Relaxed surfaces of PtRhO2 (P63/mmc)

Miller indices refer to the conventional cell with roughly a = 3.0 Å, c = 12.2 Å. A slab's termination, or an adsorbate's site, needn't be the most stable one. Unless it was free, the lattice is the bulk crystal's, which may come from another functional.

A (10-12) slab (16 O, 8 Pt and 8 Rh atoms), relaxed in r2SCAN:
32
Lattice="3.002 0 0 0 13.2464 0 0 0 23.9306" pbc="T T F"
O 0 10.6 7.087
O 1.501 4.843 8.054
Rh 1.501 10.884 8.181
Rh 0 3.583 8.323
Pt 1.501 0.118 8.475
O 1.501 2.196 8.722
Pt 1.501 6.526 9.068
O 1.501 8.418 9.611
O 0 10.801 9.635
O 0 3.799 10.344
Pt 0 12.567 10.587
Rh 1.501 2.505 10.727
Rh 0 9.128 10.718
O 0 1.224 11.213
Pt 0 5.641 11.204
O 1.501 9.81 11.947
O 0 7.498 11.984
O 1.501 2.838 12.717
Pt 1.501 11.667 12.727
Rh 0 1.557 13.204
Rh 1.501 8.18 13.212
Pt 1.501 4.742 13.344
O 1.501 0.263 13.587
O 1.501 6.508 14.295
O 0 8.89 14.32
Pt 0 10.783 14.863
O 0 1.866 15.208
Pt 0 3.944 15.455
Rh 1.501 0.479 15.608
Rh 0 6.425 15.75
O 0 12.466 15.876
O 1.501 6.709 16.843

A (10-12) slab with H2O added as an adsorbate (2 H, 33 O, 16 Pt and 16 Rh atoms), relaxed in r2SCAN with the first 34 atoms held:
67
Lattice="6.004 0 0 0 13.2464 0 0 0 23.9306" pbc="T T F"
O 0 10.6 5.837
O 3.002 10.6 5.837
O 1.501 4.843 6.804
O 4.503 4.843 6.804
Rh 1.501 10.884 6.931
Rh 4.503 10.884 6.931
Rh 0 3.583 7.073
Rh 3.002 3.583 7.073
Pt 1.501 0.118 7.225
Pt 4.503 0.118 7.225
O 1.501 2.196 7.472
O 4.503 2.196 7.472
Pt 1.501 6.526 7.818
Pt 4.503 6.526 7.818
O 1.501 8.418 8.361
O 4.503 8.418 8.361
O 0 10.801 8.385
O 3.002 10.801 8.385
O 0 3.799 9.094
O 3.002 3.799 9.094
Pt 0 12.567 9.337
Pt 3.002 12.567 9.337
Rh 1.501 2.505 9.477
Rh 4.503 2.505 9.477
Rh 0 9.128 9.468
Rh 3.002 9.128 9.468
O 0 1.224 9.963
O 3.002 1.224 9.963
Pt 0 5.641 9.954
Pt 3.002 5.641 9.954
O 0 7.498 10.734
O 3.002 7.498 10.734
O 1.501 9.81 10.697
O 4.503 9.81 10.697
O 1.501 2.843 11.465
O 4.503 2.844 11.465
Pt 1.502 11.672 11.464
Pt 4.501 11.672 11.473
Rh 0.002 1.562 11.95
Rh 3 1.562 11.951
Rh 1.502 8.185 11.96
Rh 4.503 8.183 11.963
Pt 1.501 4.747 12.092
Pt 4.504 4.746 12.093
O 4.501 0.271 12.33
O 1.5 0.26 12.35
O 1.501 6.513 13.048
O 4.504 6.511 13.048
O 0.001 8.901 13.062
O 3.001 8.901 13.065
Pt 0.007 10.797 13.593
Pt 3 10.795 13.602
O 0.01 1.881 13.951
O 3.003 1.881 13.958
Pt 0.012 3.959 14.211
Pt 2.992 3.961 14.213
Rh 1.507 0.512 14.357
Rh 4.514 0.493 14.35
Rh 0.002 6.436 14.505
Rh 3.001 6.439 14.5
O 0.002 12.476 14.616
O 3.011 12.477 14.639
O 1.504 6.741 15.599
O 4.501 6.739 15.593
O 1.537 0.912 16.449
H 1.97 1.763 16.604
H 2.114 0.231 16.825

A (10-12) slab with H2O added as an adsorbate (2 H, 33 O, 16 Pt and 16 Rh atoms), relaxed in r2SCAN with the first 34 atoms held:
67
Lattice="6.004 0 0 0 13.2464 0 0 0 23.9306" pbc="T T F"
O 0 10.6 5.837
O 3.002 10.6 5.837
O 1.501 4.843 6.804
O 4.503 4.843 6.804
Rh 1.501 10.884 6.931
Rh 4.503 10.884 6.931
Rh 0 3.583 7.073
Rh 3.002 3.583 7.073
Pt 1.501 0.118 7.225
Pt 4.503 0.118 7.225
O 1.501 2.196 7.472
O 4.503 2.196 7.472
Pt 1.501 6.526 7.818
Pt 4.503 6.526 7.818
O 1.501 8.418 8.361
O 4.503 8.418 8.361
O 0 10.801 8.385
O 3.002 10.801 8.385
O 0 3.799 9.094
O 3.002 3.799 9.094
Pt 0 12.567 9.337
Pt 3.002 12.567 9.337
Rh 1.501 2.505 9.477
Rh 4.503 2.505 9.477
Rh 0 9.128 9.468
Rh 3.002 9.128 9.468
O 0 1.224 9.963
O 3.002 1.224 9.963
Pt 0 5.641 9.954
Pt 3.002 5.641 9.954
O 0 7.498 10.734
O 3.002 7.498 10.734
O 1.501 9.81 10.697
O 4.503 9.81 10.697
O 1.501 2.839 11.476
O 4.503 2.827 11.471
Pt 1.501 11.669 11.477
Pt 4.503 11.664 11.475
Rh 3.003 1.554 11.956
Rh 6.003 1.554 11.956
Rh 1.501 8.176 11.957
Rh 4.503 8.172 11.96
Pt 1.501 4.744 12.112
Pt 4.503 4.714 12.116
O 1.501 0.267 12.333
O 4.503 0.255 12.332
O 4.503 6.496 13.045
O 1.501 6.514 13.055
O 0.004 8.873 13.081
O 2.998 8.873 13.081
Pt 0.01 10.769 13.604
Pt 2.992 10.769 13.604
O 3.034 1.851 13.963
O 5.972 1.851 13.963
Pt 3.147 3.966 14.26
Pt 5.859 3.966 14.26
Rh 1.501 0.461 14.368
Rh 4.503 0.455 14.352
Rh 3.022 6.476 14.461
Rh 5.984 6.476 14.461
O 0.01 12.448 14.62
O 2.992 12.448 14.62
O 4.503 6.81 15.527
O 1.501 3.697 15.552
H 1.501 2.74 15.715
O 1.501 6.536 15.81
H 1.501 5.72 16.33

A (10-12) slab with NH3 added as an adsorbate (3 H, 1 N, 32 O, 16 Pt and 16 Rh atoms), relaxed in r2SCAN with the first 34 atoms held:
68
Lattice="6.004 0 0 0 13.2464 0 0 0 23.9306" pbc="T T F"
O 0 10.6 5.837
O 3.002 10.6 5.837
O 1.501 4.843 6.804
O 4.503 4.843 6.804
Rh 1.501 10.884 6.931
Rh 4.503 10.884 6.931
Rh 0 3.583 7.073
Rh 3.002 3.583 7.073
Pt 1.501 0.118 7.225
Pt 4.503 0.118 7.225
O 1.501 2.196 7.472
O 4.503 2.196 7.472
Pt 1.501 6.526 7.818
Pt 4.503 6.526 7.818
O 1.501 8.418 8.361
O 4.503 8.418 8.361
O 0 10.801 8.385
O 3.002 10.801 8.385
O 0 3.799 9.094
O 3.002 3.799 9.094
Pt 0 12.567 9.337
Pt 3.002 12.567 9.337
Rh 1.501 2.505 9.477
Rh 4.503 2.505 9.477
Rh 0 9.128 9.468
Rh 3.002 9.128 9.468
O 0 1.224 9.963
O 3.002 1.224 9.963
Pt 0 5.641 9.954
Pt 3.002 5.641 9.954
O 0 7.498 10.734
O 3.002 7.498 10.734
O 1.501 9.81 10.697
O 4.503 9.81 10.697
O 1.501 2.842 11.465
O 4.503 2.845 11.465
Pt 1.501 11.677 11.458
Pt 4.503 11.673 11.473
Rh 0.004 1.56 11.951
Rh 2.998 1.56 11.95
Rh 1.501 8.185 11.959
Rh 4.503 8.184 11.963
Pt 1.501 4.747 12.091
Pt 4.503 4.746 12.091
O 1.501 0.259 12.342
O 4.503 0.271 12.324
O 1.501 6.512 13.048
O 4.503 6.511 13.048
O 0.002 8.904 13.061
O 3 8.904 13.061
Pt 0.005 10.796 13.599
Pt 2.997 10.796 13.599
O 0.009 1.878 13.955
O 2.993 1.878 13.955
Pt 0.009 3.955 14.21
Pt 2.994 3.955 14.21
Rh 1.501 0.51 14.384
Rh 4.503 0.495 14.35
Rh 0.002 6.432 14.503
Rh 3 6.432 14.502
O 3.012 12.474 14.639
O 5.994 12.474 14.639
O 1.501 6.734 15.601
O 4.503 6.733 15.595
N 1.502 0.861 16.422
H 1.491 1.853 16.645
H 0.687 0.416 16.836
H 2.328 0.436 16.834

A (10-12) slab with NH3 added as an adsorbate (3 H, 1 N, 32 O, 16 Pt and 16 Rh atoms), relaxed in r2SCAN with the first 34 atoms held:
68
Lattice="6.004 0 0 0 13.2464 0 0 0 23.9306" pbc="T T F"
O 0 10.6 5.837
O 3.002 10.6 5.837
O 1.501 4.843 6.804
O 4.503 4.843 6.804
Rh 1.501 10.884 6.931
Rh 4.503 10.884 6.931
Rh 0 3.583 7.073
Rh 3.002 3.583 7.073
Pt 1.501 0.118 7.225
Pt 4.503 0.118 7.225
O 1.501 2.196 7.472
O 4.503 2.196 7.472
Pt 1.501 6.526 7.818
Pt 4.503 6.526 7.818
O 1.501 8.418 8.361
O 4.503 8.418 8.361
O 0 10.801 8.385
O 3.002 10.801 8.385
O 0 3.799 9.094
O 3.002 3.799 9.094
Pt 0 12.567 9.337
Pt 3.002 12.567 9.337
Rh 1.501 2.505 9.477
Rh 4.503 2.505 9.477
Rh 0 9.128 9.468
Rh 3.002 9.128 9.468
O 0 1.224 9.963
O 3.002 1.224 9.963
Pt 0 5.641 9.954
Pt 3.002 5.641 9.954
O 0 7.498 10.734
O 3.002 7.498 10.734
O 1.501 9.81 10.697
O 4.503 9.81 10.697
O 1.483 2.831 11.471
O 4.506 2.839 11.471
Pt 1.499 11.667 11.473
Pt 4.501 11.67 11.474
Rh 2.998 1.557 11.952
Rh 6.001 1.555 11.955
Rh 1.499 8.173 11.963
Rh 4.5 8.181 11.961
Pt 1.433 4.727 12.117
Pt 4.521 4.741 12.102
O 1.499 0.261 12.33
O 4.497 0.266 12.329
O 4.497 6.514 13.049
O 1.485 6.505 13.056
O 3.002 8.896 13.061
O 6 8.883 13.081
Pt 3.004 10.782 13.6
Pt 5.999 10.78 13.606
O 0.009 1.864 13.963
O 2.991 1.864 13.955
Pt 2.958 3.953 14.14
Pt 0.06 3.998 14.288
Rh 1.498 0.473 14.354
Rh 4.503 0.477 14.356
Rh 3.018 6.412 14.508
Rh 5.986 6.497 14.494
O 3.005 12.463 14.617
O 5.998 12.463 14.621
O 1.512 6.803 15.53
O 4.497 6.453 15.744
N 5.51 3.933 16.347
H 4.949 4.801 16.442
H 4.975 3.12 16.629
H 0.329 4.015 16.933
